Relaxed structures from a DFT study of an O vacancy near the interface of amorphous Al2O3 on amorphous InGaZnO4

They can include metastable forms and reference structures, such as a clean host or a free molecule. Learned potentials proposed many of the starting structures, and made any amorphous part.

A reaction's end (Al52Ga20H2In20O157Zn20, charge +2), relaxed in r2SCAN:
271
Lattice="11 0 0 0 11 0 0 0 25.6374" pbc="T T T"
O 7.609 9.443 0.233
O 0.304 9.89 0.24
Ga 8.26 3.629 0.347
Zn 6.933 0.213 0.546
In 2.579 3.909 0.491
Zn 3.554 0.494 0.63
O 5.725 7.183 0.653
Ga 5.733 5.304 1.046
In 9.456 9.018 1.01
O 9.035 5.179 1.074
In 10.977 6.09 1.106
In 3.612 7.474 1.061
O 1.422 7.675 1.112
O 5.975 3.134 1.205
O 3.882 5.336 1.334
O 3.126 2.153 1.607
Zn 10.878 2.867 1.629
O 3.398 9.784 1.594
O 0.429 0.963 1.746
O 8.977 2.534 1.726
Zn 1.52 9.592 1.797
O 0.921 4.4 2.151
O 5.968 0.172 2.325
O 9.687 7.442 2.48
Ga 5.886 1.995 2.583
O 8.95 10.417 2.561
O 6.458 5.537 2.822
Zn 8.487 5.691 2.902
Ga 10.488 0.253 3.118
O 4.394 7.67 3.09
Ga 2.888 1.966 3.39
O 0.494 9.663 3.471
In 4.295 9.824 3.497
Zn 8.816 2.704 3.641
O 1.126 6.665 3.675
O 4.656 2.638 3.825
Zn 5.023 4.653 3.84
Ga 1.36 4.821 3.912
Ga 10.8 7.909 3.884
In 7.48 10.697 3.997
O 7.11 1.832 4.065
O 2.966 0.334 4.186
Zn 2.945 7.056 4.241
O 1.688 2.946 4.349
O 9.33 4.428 4.252
In 6.069 7.274 4.353
O 3.248 5.119 4.467
O 10.127 1.326 4.573
O 6.009 9.402 4.616
O 7.982 6.898 4.999
Zn 1.644 10.12 5.021
O 2.997 8.772 5.091
Ga 5.794 2.461 5.475
O 6.196 4.262 5.454
Zn 0.148 2.894 5.628
O 10.678 8.125 5.675
O 0.889 4.857 5.838
In 8.295 4.984 5.941
O 8.433 10.177 5.851
O 5.04 6.744 6.141
H 4.199 2.238 6.207
In 2.829 3.96 6.22
In 8.803 8.131 6.646
In 9.865 0.485 6.69
O 6.666 1.453 6.727
Zn 0.388 6.521 6.675
O 0.882 10.692 6.71
In 3.906 8.266 6.911
Zn 2.78 0.858 7.045
O 1.645 2.457 7.13
O 9.85 2.587 7.08
O 4.195 10.419 7.171
O 9.528 6.194 7.336
Zn 5.662 5.337 7.425
In 6.744 10.524 7.454
O 1.818 7.651 7.578
O 7.471 4.444 7.781
O 7.077 8.523 7.771
O 4.013 4.293 7.857
Ga 0.881 9.258 7.902
H 5.997 1.844 7.977
O 8.549 0.384 8.38
O 10.162 8.891 8.448
In 8.116 2.552 8.485
In 0.332 3.018 8.78
O 5.915 2.264 8.906
Ga 4.139 2.857 8.974
Zn 8.642 5.502 8.999
O 4.269 8.359 9.014
O 3.353 1.163 9.054
Ga 4.025 10.256 9.062
O 5.855 6.049 9.308
O 2.062 9.763 9.291
O 0.086 1.04 9.414
O 9.52 3.815 9.615
Zn 2.308 7.643 9.583
O 5.858 10.437 9.558
In 6.332 8.095 9.687
O 1.714 3.94 10.018
Zn 1.759 0.476 10.143
Ga 9.976 7.948 10.061
O 8.335 7.046 10.197
O 0.499 6.993 10.347
In 9.477 0.207 10.389
Ga 4.717 5.368 10.538
Zn 6.176 1.117 10.571
O 8.013 1.711 10.584
O 4.353 3.56 10.666
O 3.207 6.486 10.819
O 9.757 9.362 11.265
Ga 2.663 3.142 11.446
In 1.112 5.471 11.648
O 2.183 1.42 11.73
In 9.196 3.025 11.691
O 5.888 8.575 11.916
O 3.346 9.416 11.865
Zn 7.579 6.367 12.012
Ga 4.218 7.613 12.011
O 5.456 6.03 12.14
O 5.224 1.213 12.206
O 0.037 3.658 12.253
O 10.088 1.008 12.423
O 8.139 4.627 12.422
Zn 4.894 10.373 12.531
O 2.666 4.395 12.746
Ga 0.856 1.2 12.982
Ga 9.791 8.976 13.087
O 8.282 7.827 13.209
Ga 2.237 9.106 13.344
O 0.508 8.28 13.419
Zn 4.327 4.951 13.491
O 3.236 7.375 13.514
O 0.299 5.683 13.611
Ga 5.937 2.045 13.651
O 7.798 2.193 13.693
Ga 6.668 8.48 13.78
O 1.47 10.739 13.895
O 5.865 3.849 13.964
Al 0.04 4.004 14.081
Al 7.727 4.095 14.056
O 6.205 10.225 14.081
O 0.788 2.389 14.334
O 9.496 10.031 14.554
Al 0.554 6.995 14.672
In 9.281 1.147 14.804
O 9.392 3.75 14.842
O 7.455 5.622 15.022
O 3.087 9.258 15.102
O 5.708 7.643 15.213
O 5.314 1.49 15.347
Al 3.611 7.532 15.332
O 4.117 5.726 15.365
Al 1.919 10.462 15.646
O 1.937 6.768 15.688
O 10.155 7.302 15.667
Al 6.156 10.968 15.689
O 3.049 3.407 15.769
Al 5.823 5.741 15.828
O 0.661 4.271 15.958
Al 1.377 2.519 16.056
Al 2.435 5.056 16.055
Al 8.584 6.55 16.093
Al 9.787 9.054 16.055
O 7.809 0.337 16.217
O 2.245 1.021 16.285
O 8.132 8.339 16.312
Al 4.578 2.792 16.389
O 0.436 9.712 16.363
O 10.507 1.884 16.512
Al 9.774 3.579 16.673
O 5.735 4.138 16.753
O 5.488 9.786 16.799
Al 6.484 8.273 16.932
O 8.05 2.816 17.239
O 8.908 5.155 17.177
O 6.679 6.44 17.338
O 3.926 7.679 17.282
Al 7.262 4.328 17.621
O 2.701 10.187 17.685
Al 7.879 1.162 17.785
O 2.485 5.218 17.825
O 4.284 1.968 17.908
Al 4.152 9.326 17.85
O 1.524 2.608 18.031
Al 2.621 1.08 18.127
Al 0.96 9.604 18.073
Al 2.707 6.878 18.331
O 10.309 3.538 18.483
O 1.358 7.967 18.545
O 10.167 9.115 18.548
O 6.46 0.547 18.638
Al 10.864 1.804 18.621
Al 1.149 4.314 18.663
O 6.723 8.523 18.711
O 0.851 0.227 18.819
O 9.3 0.832 18.764
O 0.117 5.763 18.893
Al 7.195 6.812 19.145
Al 9.449 5.067 19.202
O 7.453 4.765 19.321
O 8.934 6.855 19.305
Al 10.686 7.458 19.265
Al 5.101 1.539 19.458
O 4.53 9.358 19.63
Al 9.462 10.315 19.652
Al 6.362 9.988 19.789
O 3.326 0.914 19.869
O 3.445 6.739 19.935
O 1.883 4.244 20.348
O 5.941 6.404 20.344
O 0.438 1.934 20.429
O 5.982 2.819 20.442
O 7.976 10.183 20.504
Al 0.956 0.214 20.703
Al 4.83 7.775 20.728
Al 6.152 4.638 20.783
O 2.058 9.772 20.842
O 5.552 0.371 20.875
O 9.763 4.721 20.926
Al 3.741 10.498 20.926
O 0.099 7.487 20.997
Al 2.95 5.479 21.065
O 10.432 10.376 21.079
Al 1.297 2.994 21.475
O 6.182 8.791 21.46
O 4.381 4.586 21.649
Al 6.599 1.669 21.796
Al 0.053 5.782 21.793
Al 1.663 8.175 21.757
O 3.603 8.222 22.005
Al 7.591 9.609 22.126
O 8.274 2.333 22.218
O 1.813 6.276 22.154
O 7.195 4.846 22.297
Al 8.884 4.182 22.377
O 0.988 0.488 22.521
O 2.695 2.464 22.507
O 0.408 3.95 22.628
O 3.855 10.925 22.746
Al 4.15 3.371 22.921
Al 10.611 10.234 22.859
O 6.999 0.101 22.999
O 9.058 9.059 22.984
O 5.618 2.393 23.123
O 9.796 5.913 23.088
Al 2.462 0.855 23.291
O 0.78 8.863 23.267
O 5.045 6.434 23.637
Al 4.165 7.903 23.621
Al 6.593 5.734 23.711
Al 9.29 7.441 23.738
Al 5.351 10.82 23.697
Al 8.721 1.702 23.828
O 10.001 0.502 24.188
O 9.3 3.508 24.205
O 7.604 7.13 24.209
O 5.385 9.121 24.238
Al 0.082 3.915 24.323
O 4.077 3.453 24.701
O 2.859 8.051 24.766
O 2.14 0.535 24.954
Al 5.724 2.628 25.013
Al 1.076 8.375 24.985
O 6.678 4.569 25.104
O 5.205 0.787 25.208
O 7.523 1.912 25.151
O 1.036 5.112 25.184
O 10.302 7.627 25.2
Al 6.576 8.206 25.182
O 0.535 2.562 25.369
Al 0.439 0.729 25.497

A reaction's end (Al52Ga20H2In20O157Zn20, charge +2), relaxed in r2SCAN:
271
Lattice="11 0 0 0 11 0 0 0 25.6374" pbc="T T T"
O 7.575 9.479 0.239
Ga 8.304 3.726 0.283
O 0.292 9.915 0.265
In 2.606 3.93 0.471
Zn 6.935 0.254 0.636
Zn 3.577 0.453 0.637
O 5.716 7.187 0.665
In 9.418 9.08 1.042
Ga 5.729 5.301 1.054
O 9.005 5.257 1.149
In 10.953 6.13 1.12
In 3.59 7.478 1.072
O 1.4 7.691 1.127
O 5.895 3.214 1.16
O 3.871 5.345 1.352
O 9.11 2.581 1.531
Zn 10.988 2.889 1.598
O 3.361 9.752 1.583
O 3.283 2.168 1.663
O 0.488 0.982 1.775
Zn 1.485 9.596 1.844
O 0.967 4.436 2.152
O 5.794 0.234 2.328
Ga 5.601 2.054 2.485
O 9.666 7.519 2.521
O 8.844 10.564 2.503
O 6.424 5.542 2.85
Zn 8.466 5.821 2.969
Ga 10.418 0.296 3.097
O 4.333 7.652 3.102
Ga 2.809 1.97 3.404
Zn 8.819 2.843 3.379
O 0.431 9.708 3.505
In 4.332 9.827 3.45
O 7.133 2.029 3.693
O 1.085 6.714 3.707
Zn 4.957 4.707 3.884
Ga 1.353 4.879 3.908
O 4.599 2.672 3.984
Ga 10.749 7.962 3.955
O 2.934 0.307 4.106
In 7.439 10.863 4.137
O 9.417 4.404 4.301
Zn 2.901 7.113 4.293
In 6.072 7.282 4.313
O 1.643 2.968 4.383
O 10.051 1.429 4.499
O 3.192 5.158 4.537
O 6.072 9.356 4.474
O 8.011 6.877 4.946
Zn 1.653 10.128 5.016
Ga 6.125 2.498 5.237
O 3.036 8.813 5.16
Zn 10.83 3.075 5.434
O 6.314 4.285 5.401
O 8.759 10.089 5.599
H 3.726 1.164 5.696
O 0.791 4.857 5.847
O 10.688 8.092 5.758
O 6.555 0.922 5.956
In 8.331 5.018 5.967
O 5.066 6.718 6.124
In 2.649 3.894 6.212
H 3.989 1.582 6.274
In 9.839 0.506 6.632
In 8.727 8.229 6.639
Zn 0.31 6.495 6.722
O 0.87 10.637 6.729
In 3.959 8.241 6.959
O 9.791 2.596 7.058
O 1.628 2.416 7.23
Zn 5.65 5.23 7.323
Zn 2.488 0.674 7.389
O 4.297 3.75 7.4
O 9.431 6.242 7.379
O 4.161 10.329 7.4
O 1.798 7.567 7.592
O 6.981 8.715 7.723
In 6.414 10.764 7.686
O 7.453 4.368 7.776
Ga 0.811 9.147 7.866
O 8.466 0.378 8.28
In 8.073 2.508 8.531
O 10.1 8.87 8.475
O 6.054 1.761 8.679
Ga 4.408 2.546 8.773
In 0.272 3.003 8.759
Zn 8.587 5.447 9.018
O 4.202 8.214 9.089
O 3.341 1.052 9.186
O 5.78 5.983 9.181
O 0.037 0.993 9.33
O 1.945 9.68 9.317
Ga 3.914 10.08 9.313
O 9.477 3.776 9.641
Zn 2.221 7.517 9.578
In 6.318 8.034 9.607
O 5.755 10.266 9.813
O 1.659 3.942 9.983
Ga 9.929 7.887 10.065
Zn 1.638 0.39 10.183
O 8.254 7.015 10.18
In 9.449 0.137 10.322
O 0.427 6.895 10.344
O 4.411 3.471 10.378
Ga 4.696 5.299 10.463
Zn 6.173 1.069 10.594
O 8.008 1.643 10.601
O 3.171 6.392 10.813
Ga 2.76 3.052 11.233
O 9.709 9.313 11.25
In 1.135 5.357 11.627
O 2.161 1.401 11.679
In 9.175 2.957 11.726
O 3.381 9.396 11.769
Zn 7.544 6.349 12.024
Ga 4.221 7.531 11.981
O 5.888 8.467 12.004
O 5.442 5.929 12.06
O 5.224 1.192 12.226
O 10.118 0.951 12.342
O 0.002 3.618 12.293
O 8.149 4.613 12.424
Zn 4.981 10.307 12.473
O 2.777 4.251 12.591
Ga 0.857 1.227 12.951
Ga 9.796 8.965 13.077
O 8.304 7.793 13.23
Ga 2.27 9.125 13.286
O 0.529 8.286 13.38
Zn 4.339 4.852 13.471
O 3.229 7.391 13.484
O 0.442 5.639 13.614
Ga 5.979 1.997 13.662
O 7.852 2.171 13.694
Ga 6.687 8.456 13.806
O 1.503 10.752 13.85
O 5.896 3.803 13.961
Al 0.029 3.994 14.102
Al 7.735 4.092 14.061
O 6.255 10.217 14.085
O 0.707 2.339 14.365
Al 0.604 7.003 14.629
O 9.513 10.021 14.551
In 9.323 1.127 14.835
O 9.386 3.792 14.868
O 7.441 5.623 15.019
O 3.108 9.268 15.067
O 5.71 7.637 15.231
O 4.119 5.716 15.312
Al 3.622 7.538 15.31
O 5.342 1.476 15.36
O 10.183 7.291 15.609
Al 1.932 10.466 15.605
O 3.051 3.401 15.749
O 1.956 6.781 15.689
Al 6.186 10.955 15.697
Al 5.812 5.752 15.835
O 0.671 4.264 15.957
Al 2.44 5.058 16.042
Al 8.619 6.535 16.046
Al 9.811 9.035 16.045
Al 1.373 2.517 16.068
O 7.836 0.337 16.233
O 2.238 1.016 16.279
O 8.156 8.307 16.31
O 0.457 9.709 16.344
Al 4.584 2.786 16.379
O 10.497 1.893 16.548
Al 9.76 3.587 16.694
O 5.727 4.143 16.747
O 5.513 9.775 16.802
Al 6.505 8.258 16.943
O 8.911 5.177 17.18
O 8.043 2.838 17.252
O 3.932 7.681 17.269
O 6.656 6.428 17.361
Al 7.252 4.362 17.623
O 2.72 10.193 17.684
Al 7.887 1.179 17.795
O 2.495 5.223 17.812
Al 4.168 9.325 17.846
O 4.285 1.97 17.901
O 1.531 2.614 18.028
Al 2.627 1.079 18.125
Al 0.977 9.616 18.058
Al 2.713 6.886 18.32
O 10.315 3.554 18.493
O 1.366 7.979 18.539
O 10.176 9.128 18.534
O 6.464 0.555 18.634
Al 10.87 1.814 18.626
Al 1.158 4.324 18.657
O 6.744 8.528 18.715
O 0.862 0.235 18.815
O 9.304 0.848 18.78
O 0.127 5.777 18.892
Al 9.458 5.083 19.211
Al 7.206 6.818 19.157
O 7.463 4.78 19.328
O 8.946 6.867 19.32
Al 10.697 7.473 19.265
Al 5.107 1.548 19.454
O 4.543 9.365 19.628
Al 9.473 10.323 19.651
Al 6.372 9.996 19.789
O 3.334 0.923 19.869
O 3.452 6.752 19.925
O 1.895 4.254 20.339
O 0.449 1.943 20.43
O 5.992 2.83 20.439
O 5.948 6.418 20.353
O 7.986 10.192 20.505
Al 0.968 0.224 20.705
Al 4.835 7.787 20.733
Al 6.158 4.65 20.784
O 2.071 9.786 20.849
O 5.562 0.383 20.871
O 9.774 4.737 20.935
Al 3.755 10.511 20.928
O 0.108 7.508 20.997
Al 2.954 5.497 21.055
O 10.444 10.387 21.078
Al 1.308 3.01 21.469
O 6.187 8.806 21.464
O 4.386 4.6 21.636
Al 6.606 1.68 21.797
Al 0.056 5.808 21.802
Al 1.668 8.192 21.765
O 3.607 8.23 22.008
O 1.819 6.291 22.15
Al 7.596 9.625 22.128
O 8.278 2.353 22.239
O 7.201 4.866 22.296
Al 8.888 4.2 22.381
O 0.997 0.498 22.529
O 2.7 2.471 22.501
O 0.432 3.978 22.625
O 3.87 10.94 22.747
Al 4.153 3.386 22.902
Al 10.616 10.254 22.863
O 7.003 0.117 23
O 9.065 9.09 22.988
O 5.621 2.414 23.113
O 9.795 5.947 23.093
Al 2.475 0.863 23.297
O 0.776 8.877 23.279
O 5.039 6.441 23.639
Al 4.152 7.908 23.631
Al 6.598 5.769 23.702
Al 5.36 10.828 23.711
Al 9.287 7.474 23.751
Al 8.713 1.71 23.85
O 10.016 0.533 24.203
O 9.336 3.532 24.211
O 7.594 7.173 24.201
Al 0.123 3.925 24.317
O 5.364 9.13 24.25
O 4.08 3.483 24.678
O 2.839 8.041 24.771
O 2.165 0.524 24.963
Al 5.729 2.643 24.993
Al 1.06 8.396 25.005
O 6.723 4.617 25.094
O 5.208 0.808 25.209
O 7.505 1.948 25.154
O 1.02 5.139 25.204
O 10.275 7.666 25.226
Al 6.559 8.225 25.198
O 0.642 2.575 25.346
Al 0.465 0.736 25.504

A reaction's end (Al52Ga20H2In20O157Zn20, charge +2), relaxed in HSE06:
271
Lattice="11 0 0 0 11 0 0 0 25.6374" pbc="T T T"
O 0.301 10.029 0.099
Ga 8.368 3.697 0.19
O 7.568 9.457 0.223
In 2.637 3.928 0.523
Zn 3.608 0.425 0.635
Zn 6.946 0.254 0.666
O 5.705 7.168 0.695
In 9.43 9.063 0.982
O 9.025 5.239 1.099
Ga 5.686 5.268 1.102
In 10.979 6.068 1.142
In 3.562 7.505 1.055
O 1.342 7.725 1.07
O 5.756 3.177 1.199
O 3.831 5.394 1.282
Zn 10.978 2.674 1.399
O 9.104 2.562 1.479
O 3.311 9.746 1.585
Zn 1.414 9.72 1.732
O 3.347 2.108 1.822
O 1.005 4.229 2.087
O 0.719 0.993 2.196
O 5.745 0.185 2.303
O 8.88 10.579 2.375
Ga 5.354 1.987 2.488
O 9.647 7.516 2.476
O 6.37 5.504 2.886
Zn 8.463 5.768 2.94
O 4.28 7.623 3.08
Ga 10.385 0.187 3.204
Ga 2.148 1.671 3.175
Zn 8.825 2.845 3.335
O 1.054 6.574 3.524
O 0.45 9.639 3.48
In 4.215 9.769 3.476
O 7.114 1.984 3.565
Ga 1.329 4.737 3.866
Ga 10.787 7.885 3.885
In 7.368 10.793 3.936
Zn 5.011 4.704 4.109
O 2.924 0.319 4.154
O 9.353 4.46 4.212
Zn 2.859 6.973 4.229
O 4.667 2.323 4.277
In 6.053 7.284 4.253
O 1.516 2.877 4.41
O 6.005 9.336 4.407
O 9.995 1.443 4.454
H 4.046 1.594 4.541
O 3.187 5.006 4.485
O 7.929 6.815 4.966
O 2.932 8.709 5.101
Zn 1.624 10.104 5.085
Ga 6.364 2.387 5.224
O 8.78 9.97 5.319
O 6.33 4.157 5.444
Zn 10.798 3.15 5.665
O 10.679 8.041 5.681
O 0.846 4.911 5.769
O 6.855 0.822 5.903
In 8.337 4.916 5.993
O 5.029 6.705 6.052
In 2.604 3.711 6.206
In 9.462 0.627 6.328
H 3.279 1.849 6.328
In 8.694 8.167 6.479
O 9.119 2.762 6.637
Zn 0.339 6.507 6.712
O 0.755 10.746 6.718
In 3.921 8.236 6.877
O 4.363 10.291 7.197
Zn 2.135 1.083 7.302
O 0.991 2.707 7.318
O 9.445 6.264 7.349
Zn 5.576 5.33 7.402
O 4.092 4.021 7.592
O 1.722 7.692 7.607
In 6.422 10.742 7.614
O 7.345 4.527 7.84
O 7.134 8.752 7.767
Ga 0.794 9.296 7.899
O 8.481 0.45 8.143
In 8.011 2.607 8.479
O 6.047 1.811 8.61
Ga 4.407 2.635 8.729
O 10.138 9.077 8.678
O 3.268 1.15 9.012
Zn 8.546 5.553 8.999
O 4.177 8.305 8.981
Ga 3.914 10.213 9.024
In 0.266 3.13 9.204
O 5.761 6.112 9.262
O 2.008 9.802 9.28
O 9.364 3.792 9.615
Zn 2.271 7.622 9.562
In 6.283 8.123 9.604
O 0.069 1.125 9.7
O 5.706 10.332 9.726
In 9.449 10.93 9.944
O 1.829 4.028 10.089
O 8.299 7.075 10.22
Ga 9.975 7.923 10.17
Zn 1.745 0.409 10.303
O 4.513 3.492 10.401
O 0.492 6.96 10.399
Ga 4.713 5.344 10.521
Zn 6.226 1.074 10.553
O 8.117 1.472 10.56
O 3.214 6.495 10.829
Ga 2.905 3.084 11.321
O 9.758 9.395 11.324
In 1.285 5.463 11.666
O 2.219 1.472 11.784
In 9.11 2.816 11.791
O 3.326 9.426 11.898
Zn 7.575 6.314 12.012
Ga 4.215 7.609 12.027
O 5.864 8.552 11.969
O 10.918 3.753 12.101
O 5.471 6.002 12.102
O 5.276 1.243 12.199
O 8.125 4.551 12.419
Zn 4.936 10.376 12.48
O 2.89 4.349 12.594
O 10.154 1.171 12.84
Ga 0.97 1.327 13.136
Ga 9.788 8.957 13.124
O 8.282 7.795 13.213
Ga 2.249 9.137 13.384
Zn 4.391 4.978 13.533
O 3.257 7.382 13.547
O 0.532 8.278 13.451
Ga 5.956 2.06 13.668
O 0.574 5.619 13.674
O 7.813 2.22 13.757
Ga 6.675 8.48 13.774
Al 10.962 4.012 13.866
O 5.889 3.852 14.024
O 1.506 10.789 13.956
Al 7.751 4.106 14.088
O 6.232 10.232 14.081
O 1.02 2.694 14.33
O 9.485 9.952 14.609
Al 0.632 6.987 14.693
In 9.301 1.071 14.813
O 9.469 3.896 14.838
O 7.464 5.623 15.056
O 3.097 9.268 15.131
O 5.742 7.66 15.237
O 5.324 1.492 15.349
O 4.15 5.747 15.397
Al 3.647 7.55 15.357
O 10.195 7.257 15.644
Al 1.942 10.477 15.695
Al 6.178 10.975 15.681
O 3.072 3.448 15.846
O 1.977 6.789 15.764
Al 5.847 5.748 15.876
Al 1.382 2.577 16.103
Al 2.488 5.088 16.139
Al 8.63 6.519 16.096
Al 9.826 8.998 16.083
O 7.823 0.335 16.224
O 2.232 1.057 16.3
O 10.527 1.911 16.387
Al 4.61 2.809 16.387
O 0.704 4.294 16.423
O 8.186 8.283 16.376
O 0.458 9.702 16.388
Al 9.845 3.6 16.684
O 5.764 4.138 16.785
O 5.527 9.803 16.809
Al 6.513 8.272 16.941
O 8.085 2.822 17.224
O 8.921 5.154 17.216
O 3.958 7.722 17.297
O 6.665 6.446 17.378
Al 7.295 4.322 17.639
O 2.707 10.216 17.685
Al 7.925 1.177 17.771
Al 4.175 9.367 17.838
O 4.304 1.955 17.882
O 2.599 5.26 17.895
Al 2.649 1.095 18.131
O 1.522 2.549 18.131
Al 0.965 9.612 18.093
Al 2.742 6.927 18.339
O 10.286 3.494 18.546
Al 1.119 4.351 18.476
O 10.172 9.095 18.536
O 6.504 0.574 18.638
O 1.384 7.994 18.589
O 6.741 8.538 18.721
O 9.34 0.834 18.765
Al 10.906 1.814 18.765
O 0.845 0.191 18.915
O 0.094 5.771 18.855
Al 7.212 6.821 19.148
Al 9.455 5.058 19.235
O 7.453 4.775 19.34
Al 10.693 7.447 19.269
Al 5.12 1.553 19.414
O 8.941 6.851 19.361
O 4.549 9.4 19.621
Al 9.495 10.308 19.632
Al 6.396 10.016 19.765
O 3.388 0.913 19.852
O 3.467 6.796 19.942
O 1.86 4.289 20.271
O 5.926 2.885 20.385
O 5.958 6.446 20.36
O 8.012 10.168 20.497
O 0.459 1.882 20.572
Al 4.833 7.802 20.724
Al 0.963 0.189 20.788
Al 6.136 4.689 20.773
O 5.62 0.422 20.868
Al 3.803 10.521 20.914
O 9.766 4.688 20.958
Al 2.939 5.496 21.004
O 0.138 7.482 20.983
O 2.105 9.837 20.965
O 10.454 10.348 21.082
Al 1.347 3.072 21.423
O 6.148 8.85 21.455
O 4.358 4.61 21.629
Al 6.523 1.794 21.709
Al 0.07 5.774 21.8
Al 1.697 8.141 21.769
O 3.617 8.212 22.016
O 1.84 6.278 22.139
Al 7.579 9.583 22.094
O 8.186 2.322 22.193
O 7.161 4.852 22.304
O 2.724 2.423 22.411
Al 8.842 4.17 22.394
O 0.518 4.005 22.618
O 3.958 10.917 22.714
O 0.959 0.402 22.814
Al 10.489 10.028 22.801
Al 4.126 3.397 22.895
O 9.002 8.93 22.904
O 7.077 0.077 23.067
O 5.589 2.414 23.101
O 9.816 5.934 23.07
Al 2.595 0.852 23.248
O 0.734 8.777 23.246
Al 4.154 7.878 23.633
Al 8.389 1.363 23.689
Al 6.565 5.71 23.743
O 5.021 6.406 23.672
Al 5.399 10.79 23.733
Al 9.252 7.385 23.77
O 9.794 0.327 23.965
O 9.288 3.619 24.137
O 5.38 9.092 24.244
Al 0.066 3.857 24.268
O 7.577 7.093 24.253
Al 0.48 0.624 24.737
O 4.022 3.43 24.671
O 2.831 8.052 24.753
O 2.292 0.609 24.921
Al 5.71 2.651 25.02
Al 1.041 8.38 24.978
O 7.479 1.923 25.124
O 6.67 4.541 25.125
O 5.223 0.786 25.198
O 0.433 2.358 25.152
O 0.986 4.981 25.244
O 10.259 7.676 25.208
Al 6.555 8.181 25.222
